Relaxed structures: Fm-3m Na2S(110) on Fm-3m ScN(100)

2 cells of Na2S(110) on 6 of ScN(100), with [001] along [011]; the film is strained by +4.3% and −1.7% in the plane and −0.7% along its normal. The learned potential PET-MAD placed the film on the substrate, for up to three pairs of terminations. DFT then relaxed up to 6 Å on each side of the interface, with the rest of the substrate held and the rest of the film rigid, and the same atoms of each slab alone.

The interface (60 N, 32 Na, 16 S and 60 Sc atoms), relaxed in r2SCAN+rVV10:
168
Lattice="6.3688 0 0 0 9.5532 0 0 0 51.84" pbc="T T F"
Sc 1.592 1.591 6.691
Sc 4.777 1.591 6.691
N 0 3.183 6.664
N 3.185 3.183 6.664
Sc 1.592 4.775 6.691
Sc 4.777 4.775 6.691
N 0 6.367 6.664
N 3.185 6.367 6.664
Sc 1.592 7.96 6.691
Sc 4.777 7.96 6.691
N 0 9.552 6.664
N 3.185 9.552 6.664
N 1.591 1.591 8.848
N 4.775 1.591 8.848
N 1.591 4.775 8.848
N 4.775 4.775 8.848
N 1.591 7.96 8.848
N 4.775 7.96 8.848
Sc 0.003 0 8.864
Sc 3.187 0 8.864
Sc 0.003 3.185 8.864
Sc 3.187 3.185 8.864
Sc 0.003 6.369 8.864
Sc 3.187 6.369 8.864
N 0 0 11.083
N 3.184 0 11.083
Sc 1.592 1.592 11.083
Sc 4.777 1.592 11.083
N 0 3.184 11.083
N 3.184 3.184 11.083
Sc 1.592 4.777 11.083
Sc 4.777 4.777 11.083
N 0 6.369 11.083
N 3.184 6.369 11.083
Sc 1.592 7.961 11.083
Sc 4.777 7.961 11.083
Sc 0 0 13.335
Sc 3.184 0 13.335
N 1.592 1.592 13.335
N 4.777 1.592 13.335
Sc 0 3.184 13.335
Sc 3.184 3.184 13.335
N 1.592 4.777 13.335
N 4.777 4.777 13.335
Sc 0 6.369 13.335
Sc 3.184 6.369 13.335
N 1.592 7.961 13.335
N 4.777 7.961 13.335
N 0 0 15.587
N 3.184 0 15.587
Sc 1.592 1.592 15.587
Sc 4.777 1.592 15.587
N 0 3.184 15.587
N 3.184 3.184 15.587
Sc 1.592 4.777 15.587
Sc 4.777 4.777 15.587
N 0 6.369 15.587
N 3.184 6.369 15.587
Sc 1.592 7.961 15.587
Sc 4.777 7.961 15.587
Sc 0 0 17.838
Sc 3.184 0 17.838
N 1.592 1.592 17.838
N 4.777 1.592 17.838
Sc 0 3.184 17.838
Sc 3.184 3.184 17.838
N 1.592 4.777 17.838
N 4.777 4.777 17.838
Sc 0 6.369 17.838
Sc 3.184 6.369 17.838
N 1.592 7.961 17.838
N 4.777 7.961 17.838
N 0 0 20.09
N 3.184 0 20.09
Sc 1.592 1.592 20.09
Sc 4.777 1.592 20.09
N 0 3.184 20.09
N 3.184 3.184 20.09
Sc 1.592 4.777 20.09
Sc 4.777 4.777 20.09
N 0 6.369 20.09
N 3.184 6.369 20.09
Sc 1.592 7.961 20.09
Sc 4.777 7.961 20.09
Sc 0 0 22.335
Sc 3.184 0 22.334
N 1.592 1.585 22.336
N 4.776 1.585 22.336
Sc 0 3.176 22.319
Sc 3.184 3.174 22.326
N 1.59 4.777 22.307
N 4.778 4.777 22.307
Sc 0 6.377 22.319
Sc 3.184 6.38 22.326
N 1.592 7.969 22.336
N 4.776 7.969 22.336
N 3.184 3.165 24.539
Sc 1.58 4.777 24.522
Sc 4.788 4.777 24.522
N 3.184 6.388 24.539
N 0 0 24.606
N 3.184 0 24.631
Sc 1.57 1.58 24.596
Sc 4.798 1.58 24.596
N 0 3.175 24.57
N 0 6.378 24.57
Sc 1.57 7.974 24.597
Sc 4.798 7.974 24.597
N 1.633 4.777 26.643
N 4.734 4.777 26.643
Sc 3.184 3.224 26.656
Sc 3.184 6.329 26.657
Sc 3.184 0 26.778
N 1.604 1.633 26.843
N 4.763 1.633 26.842
Sc 6.368 3.252 26.775
Sc 0 6.3 26.777
N 1.604 7.921 26.844
N 4.763 7.921 26.843
Sc 0 0 26.991
Na 1.525 2.264 29.444
Na 4.842 2.267 29.447
Na 1.524 7.296 29.446
Na 4.841 7.295 29.446
S 6.367 4.782 29.452
S 6.366 0.004 29.668
S 3.182 2.382 31.68
Na 1.611 4.781 31.672
Na 4.753 4.781 31.672
S 3.182 7.179 31.681
Na 1.64 0.004 31.8
Na 4.723 0.004 31.799
S 6.366 0.004 33.995
Na 1.569 2.393 33.996
Na 4.793 2.393 33.995
S 6.366 4.78 33.995
Na 1.569 7.17 33.996
Na 4.793 7.169 33.995
Na 1.608 0.004 36.269
Na 4.753 0.005 36.27
S 3.182 2.392 36.269
Na 1.608 4.781 36.269
Na 4.753 4.781 36.27
S 3.182 7.169 36.269
S 6.366 0.004 38.542
Na 1.569 2.393 38.543
Na 4.793 2.393 38.542
S 6.366 4.78 38.542
Na 1.569 7.17 38.543
Na 4.793 7.169 38.542
Na 1.608 0.004 40.816
Na 4.753 0.005 40.817
S 3.182 2.392 40.816
Na 1.608 4.781 40.816
Na 4.753 4.781 40.817
S 3.182 7.169 40.816
S 6.364 0.005 43.138
Na 1.574 2.393 43.072
Na 4.784 2.392 43.074
S 6.364 4.782 43.138
Na 1.574 7.169 43.072
Na 4.784 7.169 43.074
Na 1.732 0.006 45.289
Na 4.624 0.006 45.29
S 3.178 2.394 45.294
Na 1.732 4.783 45.289
Na 4.624 4.783 45.29
S 3.178 7.17 45.294

The strained slab of Fm-3m Na2S(110) alone (32 Na and 16 S atoms), relaxed in r2SCAN+rVV10:
48
Lattice="6.3688 0 0 0 9.5532 0 0 0 28.8" pbc="T T F"
S 6.361 0.005 6.512
Na 1.439 2.394 6.516
Na 4.916 2.394 6.517
S 6.361 4.782 6.512
Na 1.439 7.17 6.516
Na 4.916 7.171 6.517
Na 1.599 0.003 8.731
Na 4.756 0.004 8.733
S 3.179 2.393 8.669
Na 1.599 4.78 8.731
Na 4.756 4.781 8.733
S 3.179 7.17 8.669
S 6.365 0.003 10.989
Na 1.568 2.393 10.99
Na 4.792 2.392 10.989
S 6.365 4.78 10.989
Na 1.568 7.169 10.99
Na 4.792 7.169 10.989
Na 1.607 0.004 13.263
Na 4.752 0.004 13.264
S 3.181 2.392 13.263
Na 1.607 4.78 13.263
Na 4.752 4.781 13.264
S 3.181 7.168 13.263
S 6.365 0.003 15.536
Na 1.568 2.393 15.537
Na 4.792 2.392 15.536
S 6.365 4.78 15.536
Na 1.568 7.169 15.537
Na 4.792 7.169 15.536
Na 1.607 0.004 17.81
Na 4.752 0.004 17.811
S 3.181 2.392 17.81
Na 1.607 4.78 17.81
Na 4.752 4.781 17.811
S 3.181 7.168 17.81
S 6.364 0.005 20.132
Na 1.573 2.392 20.065
Na 4.783 2.392 20.068
S 6.364 4.781 20.132
Na 1.573 7.169 20.065
Na 4.783 7.168 20.068
Na 1.732 0.006 22.282
Na 4.623 0.005 22.284
S 3.177 2.393 22.288
Na 1.732 4.782 22.282
Na 4.623 4.782 22.284
S 3.177 7.17 22.288
